Relaxed structures from a DFT study of Ni at the Σ5 (210)[001] symmetric tilt grain boundary in bcc Mo

They can include metastable forms and reference structures, such as a clean host or a free molecule. Learned potentials proposed many of the starting structures, and made any amorphous part.

A slab (Mo145Ni), relaxed in r2SCAN with the first 21 atoms held:
146
Lattice="12.6031 0 0 0 7.0453 0 0 0 38.36" pbc="T T F"
Mo 2.376 6.385 17.696
Mo 5.518 6.445 17.735
Mo 8.611 6.407 17.716
Mo 11.773 6.369 17.674
Mo 0.765 4.234 18.107
Mo 3.894 4.19 18.112
Mo 7.087 4.167 18.13
Mo 10.257 4.192 18.113
Mo 11.947 1.785 18.876
Mo 1.913 1.766 19.008
Mo 9.458 1.677 19.153
Mo 4.397 1.759 19.28
Mo 6.964 1.787 19.431
Mo 2.398 4.194 20.187
Mo 5.528 4.236 20.19
Mo 8.638 4.195 20.188
Mo 11.805 4.174 20.171
Mo 0.776 6.447 20.563
Mo 3.915 6.391 20.597
Mo 7.118 6.372 20.633
Mo 10.282 6.41 20.575
Mo 8.636 4.855 6.518
Mo 7.102 2.842 7.117
Mo 10.176 2.848 7.115
Mo 0.752 2.718 7.158
Mo 3.941 2.712 7.162
Mo 2.344 0.805 7.707
Mo 5.485 0.765 7.741
Mo 8.643 0.83 7.696
Mo 11.802 0.767 7.726
Mo 7.089 5.633 8.332
Mo 10.193 5.639 8.325
Mo 0.748 5.738 8.409
Mo 3.938 5.734 8.418
Mo 2.343 3.549 9.033
Mo 11.802 3.562 9.046
Mo 8.642 3.533 9.122
Mo 5.486 3.559 9.062
Mo 0.776 1.423 9.798
Mo 3.912 1.421 9.811
Mo 7.055 1.41 9.791
Mo 10.227 1.412 9.779
Mo 2.344 6.35 10.447
Mo 5.483 6.35 10.492
Mo 8.64 6.351 10.463
Mo 11.804 6.352 10.473
Mo 0.772 4.239 11.173
Mo 3.915 4.238 11.191
Mo 7.059 4.244 11.207
Mo 10.223 4.248 11.189
Mo 2.346 2.127 11.897
Mo 5.495 2.135 11.906
Mo 8.639 2.124 11.912
Mo 11.79 2.135 11.888
Mo 0.768 0.015 12.582
Mo 3.926 0.015 12.604
Mo 7.064 0.021 12.626
Mo 10.21 0.02 12.597
Mo 2.346 4.968 13.298
Mo 5.495 4.956 13.328
Mo 8.638 4.963 13.309
Mo 11.792 4.964 13.298
Mo 0.766 2.857 13.963
Mo 3.921 2.852 14.002
Mo 7.066 2.853 14.026
Mo 10.214 2.856 13.983
Mo 2.35 0.714 14.718
Mo 5.496 0.714 14.735
Mo 8.632 0.708 14.723
Mo 11.791 0.713 14.693
Mo 0.768 5.674 15.416
Mo 3.923 5.681 15.441
Mo 10.214 5.676 15.432
Mo 7.065 5.687 15.474
Mo 5.486 3.545 16.111
Mo 8.657 3.55 16.095
Mo 11.807 3.549 16.069
Mo 2.324 3.557 16.082
Mo 0.763 1.405 16.671
Mo 10.237 1.412 16.703
Mo 3.874 1.421 16.771
Mo 7.081 1.434 16.867
Mo 11.809 1.434 21.446
Mo 2.417 1.423 21.526
Mo 5.528 1.409 21.633
Mo 8.655 1.414 21.606
Mo 0.803 3.542 22.181
Mo 7.088 3.55 22.225
Mo 10.235 3.549 22.193
Mo 3.967 3.554 22.21
Mo 11.829 5.686 22.838
Mo 2.368 5.682 22.861
Mo 5.522 5.677 22.889
Mo 8.68 5.678 22.878
Mo 0.795 0.711 23.561
Mo 3.939 0.712 23.583
Mo 7.102 0.714 23.603
Mo 10.263 0.71 23.569
Mo 2.37 2.857 24.3
Mo 5.523 2.863 24.341
Mo 8.679 2.859 24.326
Mo 11.828 2.855 24.282
Mo 0.795 4.951 24.964
Mo 3.943 4.961 24.987
Mo 7.102 4.96 24.994
Mo 10.257 4.956 24.975
Mo 2.367 0.032 25.697
Mo 5.522 0.03 25.723
Mo 8.683 0.028 25.716
Mo 11.829 0.031 25.683
Mo 0.797 2.131 26.388
Mo 3.942 2.127 26.399
Mo 7.102 2.134 26.419
Mo 10.257 2.126 26.392
Mo 2.372 4.257 27.106
Mo 5.528 4.26 27.126
Mo 8.675 4.259 27.119
Mo 11.826 4.255 27.099
Mo 0.797 6.345 27.795
Mo 3.94 6.352 27.812
Mo 7.101 6.353 27.816
Mo 10.26 6.351 27.804
Mo 2.373 1.415 28.54
Mo 5.532 1.428 28.545
Mo 8.67 1.427 28.54
Mo 11.826 1.414 28.534
Mo 0.798 3.534 29.193
Mo 3.951 3.528 29.196
Mo 7.1 3.548 29.234
Mo 10.249 3.528 29.19
Mo 5.497 5.717 29.945
Mo 8.704 5.715 29.941
Mo 2.376 5.659 29.991
Mo 11.824 5.657 29.988
Mo 7.101 0.714 30.623
Mo 0.798 0.779 30.579
Mo 3.934 0.784 30.606
Mo 10.266 0.783 30.601
Mo 5.499 2.847 31.227
Mo 8.702 2.845 31.225
Mo 2.371 2.897 31.28
Mo 11.827 2.895 31.277
Ni 7.103 4.819 31.634
Mo 0.795 4.819 31.847
Mo 4.024 4.846 31.823
Mo 10.176 4.846 31.819

A slab (Mo145Ni), relaxed in r2SCAN with the first 21 atoms held:
146
Lattice="12.6031 0 0 0 7.0453 0 0 0 38.36" pbc="T T F"
Mo 2.376 6.385 17.696
Mo 5.518 6.445 17.735
Mo 8.611 6.407 17.716
Mo 11.773 6.369 17.674
Mo 0.765 4.234 18.107
Mo 3.894 4.19 18.112
Mo 7.087 4.167 18.13
Mo 10.257 4.192 18.113
Mo 11.947 1.785 18.876
Mo 1.913 1.766 19.008
Mo 9.458 1.677 19.153
Mo 4.397 1.759 19.28
Mo 6.964 1.787 19.431
Mo 2.398 4.194 20.187
Mo 5.528 4.236 20.19
Mo 8.638 4.195 20.188
Mo 11.805 4.174 20.171
Mo 0.776 6.447 20.563
Mo 3.915 6.391 20.597
Mo 7.118 6.372 20.633
Mo 10.282 6.41 20.575
Mo 5.491 4.864 6.503
Mo 8.641 4.862 6.5
Mo 3.945 2.878 7.144
Mo 7.067 2.859 7.056
Mo 10.188 2.88 7.14
Ni 0.768 2.683 7.38
Mo 2.371 0.698 7.746
Mo 11.767 0.698 7.743
Mo 5.493 0.79 7.716
Mo 8.644 0.789 7.712
Mo 7.067 5.628 8.329
Mo 3.935 5.68 8.331
Mo 10.201 5.681 8.326
Mo 0.768 5.728 8.397
Mo 5.49 3.511 9.113
Mo 8.645 3.511 9.108
Mo 2.366 3.593 9.073
Mo 11.771 3.594 9.069
Mo 0.767 1.444 9.743
Mo 3.893 1.405 9.774
Mo 7.067 1.399 9.78
Mo 10.243 1.405 9.768
Mo 5.479 6.345 10.508
Mo 8.656 6.345 10.503
Mo 2.324 6.356 10.476
Mo 11.813 6.356 10.472
Mo 0.767 4.243 11.167
Mo 7.067 4.249 11.225
Mo 3.913 4.252 11.19
Mo 10.223 4.253 11.18
Mo 2.343 2.129 11.888
Mo 5.496 2.128 11.916
Mo 8.638 2.127 11.911
Mo 11.796 2.128 11.882
Mo 0.77 0.026 12.565
Mo 3.926 0.02 12.606
Mo 7.066 0.031 12.631
Mo 10.208 0.019 12.593
Mo 2.344 4.96 13.306
Mo 5.497 4.951 13.333
Mo 8.637 4.952 13.326
Mo 11.795 4.96 13.296
Mo 7.066 2.848 14.028
Mo 0.768 2.859 13.959
Mo 3.921 2.855 13.996
Mo 10.214 2.856 13.976
Mo 2.351 0.712 14.712
Mo 5.496 0.709 14.738
Mo 8.632 0.706 14.727
Mo 11.792 0.711 14.698
Mo 0.769 5.676 15.41
Mo 3.922 5.681 15.442
Mo 10.215 5.675 15.428
Mo 7.065 5.681 15.466
Mo 5.487 3.542 16.115
Mo 8.659 3.545 16.105
Mo 2.323 3.555 16.084
Mo 11.809 3.551 16.07
Mo 0.764 1.407 16.666
Mo 10.241 1.411 16.7
Mo 3.873 1.421 16.769
Mo 7.083 1.429 16.864
Mo 11.807 1.435 21.444
Mo 2.417 1.423 21.524
Mo 5.528 1.409 21.632
Mo 8.655 1.414 21.605
Mo 0.802 3.542 22.18
Mo 7.088 3.55 22.226
Mo 3.967 3.557 22.212
Mo 10.234 3.552 22.195
Mo 11.829 5.687 22.835
Mo 2.368 5.683 22.859
Mo 5.521 5.677 22.887
Mo 8.68 5.679 22.877
Mo 0.795 0.711 23.564
Mo 3.939 0.713 23.582
Mo 7.102 0.715 23.604
Mo 10.263 0.71 23.569
Mo 2.369 2.856 24.297
Mo 5.522 2.864 24.341
Mo 8.679 2.86 24.326
Mo 11.828 2.855 24.279
Mo 0.795 4.948 24.959
Mo 3.942 4.964 24.992
Mo 7.101 4.962 24.992
Mo 10.257 4.959 24.981
Mo 2.364 0.029 25.695
Mo 5.521 0.027 25.722
Mo 8.682 0.025 25.714
Mo 11.831 0.029 25.681
Mo 0.796 2.135 26.387
Mo 3.942 2.124 26.401
Mo 7.101 2.132 26.417
Mo 10.257 2.123 26.395
Mo 2.371 4.255 27.1
Mo 5.529 4.255 27.125
Mo 8.672 4.254 27.118
Mo 11.826 4.253 27.092
Mo 0.796 6.348 27.771
Mo 7.1 6.346 27.824
Mo 3.958 6.352 27.829
Mo 10.241 6.351 27.822
Mo 2.376 1.409 28.536
Mo 5.535 1.426 28.535
Mo 8.666 1.425 28.53
Mo 11.822 1.408 28.531
Mo 0.798 3.533 29.182
Mo 3.951 3.528 29.197
Mo 10.248 3.527 29.192
Mo 7.1 3.57 29.246
Mo 2.378 5.657 29.972
Mo 5.527 5.7 29.957
Mo 8.673 5.699 29.953
Mo 11.82 5.655 29.968
Mo 0.797 0.771 30.572
Mo 3.967 0.805 30.61
Mo 7.1 0.768 30.575
Mo 10.231 0.804 30.605
Mo 5.474 2.874 31.192
Mo 8.726 2.873 31.19
Mo 2.351 2.885 31.272
Mo 11.846 2.883 31.269
Mo 3.909 4.893 31.801
Mo 10.29 4.894 31.797
Mo 0.795 4.778 31.854
